Relaxed structures: Pm-3m LuMg(110) on Fm-3m CoSi2(110)

2 cells of LuMg(110) on 2 of CoSi2(110), with [1-1-1] along [1-1-2]; the film is strained by +1.2% and +1.2% in the plane and −0.4% along its normal. The learned potential PET-MAD placed the film on the substrate, for up to three pairs of terminations. DFT then relaxed up to 6 Å on each side of the interface, with the rest of the substrate held and the rest of the film rigid, and the same atoms of each slab alone.

The interface (14 Co, 10 Lu, 10 Mg and 28 Si atoms), relaxed in r2SCAN+rVV10:
62
Lattice="3.7533 5.3079 0 -3.7533 5.3079 0 0 0 38.4" pbc="T T F"
Co -0.005 5.311 7.417
Co 3.749 5.311 7.417
Si -1.88 4.032 7.481
Si 1.873 4.032 7.481
Si -1.879 6.587 7.486
Si 1.874 6.587 7.486
Si 0 1.322 9.26
Co -1.877 2.657 9.287
Co 1.876 2.656 9.287
Si 0 3.993 9.261
Si 0 6.63 9.26
Si 0 9.3 9.261
Co -0.002 5.309 11.128
Co 3.751 5.308 11.128
Si -1.877 3.987 11.162
Si 1.876 3.986 11.162
Si -1.877 6.635 11.161
Si 1.876 6.635 11.161
Si 0 1.327 13.011
Co -1.877 2.654 13.011
Co 1.877 2.654 13.011
Si 0 3.981 13.011
Si 0 6.635 13.011
Si 0 9.289 13.011
Co 0 0 14.903
Si -1.876 3.986 14.884
Si 1.877 3.986 14.884
Co 0 5.308 14.903
Si -1.876 6.629 14.883
Si 1.877 6.629 14.883
Si 0.001 1.295 16.789
Co -1.876 2.653 16.751
Si 0.001 4.011 16.789
Si 0.001 6.603 16.789
Co -1.876 7.961 16.751
Si 0.001 9.319 16.788
Si -1.876 3.975 18.588
Si 1.878 3.975 18.588
Si -1.876 6.639 18.588
Si 1.878 6.638 18.588
Co -3.752 5.307 18.77
Co 0.001 5.307 18.772
Lu 0.001 2.653 20.432
Lu 0.001 7.959 20.433
Mg -1.877 5.306 20.885
Mg 1.88 5.306 20.885
Mg -1.876 7.943 23.194
Mg 1.879 7.943 23.194
Lu 0.001 5.289 23.418
Lu 0.002 10.596 23.42
Lu 0.002 2.634 25.949
Mg -1.875 5.288 25.949
Mg 1.878 5.288 25.949
Lu 0.002 7.942 25.949
Mg -1.871 7.942 28.477
Mg 1.882 7.942 28.477
Lu 0.001 5.288 28.574
Lu 0.001 10.596 28.574
Lu 0.004 2.632 30.968
Lu 0.004 7.94 30.968
Mg -1.874 5.287 31.152
Mg 1.879 5.287 31.152

The strained slab of Pm-3m LuMg(110) alone (10 Lu and 10 Mg atoms), relaxed in r2SCAN+rVV10:
20
Lattice="3.7533 5.3079 0 -3.7533 5.3079 0 0 0 24" pbc="T T F"
Mg -1.873 5.28 6.695
Mg 1.88 5.28 6.695
Lu 0.004 2.626 6.957
Lu 0.004 7.934 6.957
Lu 0.003 5.281 9.313
Lu 0.004 10.589 9.313
Mg -1.874 7.935 9.466
Mg 1.88 7.935 9.466
Lu 0.003 2.63 12.009
Mg -1.873 5.284 12.009
Mg 1.88 5.284 12.009
Lu 0.003 7.938 12.009
Mg -1.869 7.938 14.537
Mg 1.884 7.938 14.537
Lu 0.002 5.283 14.634
Lu 0.002 10.591 14.634
Lu 0.005 2.627 17.028
Lu 0.005 7.935 17.028
Mg -1.872 5.283 17.213
Mg 1.881 5.283 17.213
